Relaxed structures: P63/mmc Ti(0001) on Fm-3m NaBr(100)

12 cells of Ti(0001) on 5 of NaBr(100), with [11-20] along [001]; the film is strained by +0.5% and −3.3% in the plane and +0.8% along its normal. The learned potential PET-MAD placed the film on the substrate, for up to three pairs of terminations. DFT then relaxed up to 6 Å on each side of the interface, with the rest of the substrate held and the rest of the film rigid, and the same atoms of each slab alone.

The interface (Br35Na35Ti60), relaxed in r2SCAN+rVV10:
130
Lattice="4.165 4.165 0 -12.4949 8.3299 0 0 0 43.2" pbc="T T F"
Br -2.081 2.077 6.625
Br -6.246 6.242 6.625
Br -2.081 6.242 6.625
Br -10.411 10.407 6.625
Br -6.246 10.407 6.625
Na -4.162 4.162 6.755
Na 0.003 4.162 6.755
Na -8.327 8.327 6.755
Na -4.162 8.327 6.755
Na -8.327 12.492 6.755
Na -2.074 2.085 9.616
Na -6.239 6.25 9.616
Na -2.074 6.25 9.616
Na -10.404 10.415 9.616
Na -6.239 10.415 9.616
Br -4.165 4.162 9.654
Br 0 4.162 9.654
Br -8.33 8.327 9.654
Br -4.165 8.327 9.654
Br -8.33 12.492 9.654
Na 0 0 12.586
Br -2.083 2.082 12.586
Br 2.083 2.082 12.586
Na -4.165 4.165 12.586
Na 0 4.165 12.586
Br -6.247 6.247 12.586
Br -2.082 6.247 12.586
Na -8.33 8.33 12.586
Na -4.165 8.33 12.586
Br -6.247 10.412 12.586
Br 0 0 15.531
Na -2.083 2.082 15.531
Na 2.083 2.082 15.531
Br -4.165 4.165 15.531
Br 0 4.165 15.531
Na -6.247 6.247 15.531
Na -2.082 6.247 15.531
Br -8.33 8.33 15.531
Br -4.165 8.33 15.531
Na -6.247 10.412 15.531
Na 0 0 18.477
Br -2.083 2.082 18.477
Br 2.083 2.082 18.477
Na -4.165 4.165 18.477
Na 0 4.165 18.477
Br -6.247 6.247 18.477
Br -2.082 6.247 18.477
Na -8.33 8.33 18.477
Na -4.165 8.33 18.477
Br -6.247 10.412 18.477
Na -6.257 6.25 21.346
Na -2.093 2.09 21.401
Na 2.076 2.085 21.4
Br -4.19 4.185 21.409
Br -8.324 8.319 21.425
Na -6.265 10.425 21.407
Br -0.015 4.178 21.45
Na -2.079 6.238 21.464
Br -4.178 8.336 21.513
Br -8.325 12.486 21.458
Br -6.278 6.266 24.168
Br -10.271 10.265 24.243
Br -2.261 2.263 24.258
Na -4.275 4.266 24.361
Na -8.265 8.257 24.409
Na -0.218 0.213 24.535
Na 0.169 3.998 24.512
Na -4.151 8.305 24.644
Br -1.937 6.091 24.996
Br -6.464 10.622 25.234
Ti -6.252 6.25 26.997
Ti -2.723 2.708 27.081
Ti -9.833 9.834 27.147
Ti -3.564 5.521 27.398
Ti -1.357 7.723 27.396
Ti -0.743 4.915 27.549
Ti -8.895 6.912 27.454
Ti -6.916 8.896 27.453
Ti -7.698 11.867 27.535
Ti -0.038 2.057 27.571
Ti 2.108 4.204 27.573
Ti -4.17 8.328 27.723
Ti -1.288 3.291 29.642
Ti -3.946 3.942 29.626
Ti 0.876 5.45 29.649
Ti -2.018 6.179 29.621
Ti -10.195 8.237 29.553
Ti -8.238 10.196 29.552
Ti 1.562 2.601 29.67
Ti -6.701 4.775 29.663
Ti -4.776 6.701 29.665
Ti -7.431 7.43 29.685
Ti -5.484 9.649 29.693
Ti -0.524 0.522 29.785
Ti -0.008 2.093 32.025
Ti -2.785 2.787 32.025
Ti 2.074 4.175 32.025
Ti -0.703 4.869 32.025
Ti -3.479 5.564 32.025
Ti -6.256 6.258 32.025
Ti -9.033 6.952 32.025
Ti -1.397 7.646 32.025
Ti -4.173 8.34 32.025
Ti -6.95 9.034 32.025
Ti -9.727 9.728 32.025
Ti -7.644 11.811 32.025
Ti -0.527 0.525 34.398
Ti 1.556 2.608 34.398
Ti -1.221 3.302 34.398
Ti -3.998 3.996 34.398
Ti -6.774 4.69 34.398
Ti 0.862 5.384 34.398
Ti -1.915 6.079 34.398
Ti -4.692 6.773 34.398
Ti -7.468 7.467 34.398
Ti -10.245 8.161 34.398
Ti -5.386 9.549 34.398
Ti -8.163 10.243 34.398
Ti -0.03 2.104 36.588
Ti -2.807 2.798 36.588
Ti 2.052 4.186 36.588
Ti -0.725 4.881 36.588
Ti -3.501 5.575 36.588
Ti -6.278 6.269 36.588
Ti -9.055 6.963 36.588
Ti -1.419 7.657 36.588
Ti -4.195 8.351 36.588
Ti -6.972 9.045 36.588
Ti -9.749 9.74 36.588
Ti -7.666 11.822 36.588

The strained slab of P63/mmc Ti(0001) alone (Ti60), relaxed in r2SCAN+rVV10:
60
Lattice="4.165 4.165 0 -12.4949 8.3299 0 0 0 22.4" pbc="T T F"
Ti -0.039 2.129 6.641
Ti -2.816 2.823 6.641
Ti 2.043 4.211 6.641
Ti -0.733 4.906 6.641
Ti -3.51 5.6 6.641
Ti -6.286 6.294 6.641
Ti -9.063 6.988 6.641
Ti -1.427 7.682 6.641
Ti -4.204 8.376 6.641
Ti -6.981 9.071 6.642
Ti -9.757 9.765 6.641
Ti -7.675 11.847 6.642
Ti -0.549 0.557 8.812
Ti 1.534 2.639 8.812
Ti -1.243 3.333 8.812
Ti -4.02 4.028 8.812
Ti -6.796 4.722 8.812
Ti 0.839 5.416 8.812
Ti -1.937 6.11 8.812
Ti -4.714 6.804 8.812
Ti -7.49 7.498 8.812
Ti -10.267 8.193 8.812
Ti -5.408 9.581 8.812
Ti -8.185 10.275 8.812
Ti -0.025 2.115 11.197
Ti -2.802 2.809 11.197
Ti 2.057 4.198 11.197
Ti -0.719 4.892 11.197
Ti -3.496 5.586 11.197
Ti -6.272 6.28 11.197
Ti -9.049 6.974 11.197
Ti -1.413 7.669 11.197
Ti -4.19 8.363 11.197
Ti -6.967 9.057 11.197
Ti -9.743 9.751 11.197
Ti -7.661 11.834 11.197
Ti -0.543 0.548 13.571
Ti 1.539 2.63 13.571
Ti -1.238 3.324 13.571
Ti -4.014 4.019 13.571
Ti -6.791 4.713 13.571
Ti 0.845 5.407 13.571
Ti -1.932 6.101 13.571
Ti -4.708 6.795 13.571
Ti -7.485 7.489 13.571
Ti -10.262 8.184 13.571
Ti -5.403 9.572 13.571
Ti -8.179 10.266 13.571
Ti -0.047 2.127 15.76
Ti -2.824 2.821 15.76
Ti 2.036 4.209 15.76
Ti -0.741 4.903 15.76
Ti -3.518 5.597 15.76
Ti -6.295 6.291 15.76
Ti -9.071 6.986 15.76
Ti -1.435 7.68 15.76
Ti -4.212 8.374 15.76
Ti -6.989 9.068 15.76
Ti -9.765 9.762 15.76
Ti -7.683 11.845 15.76
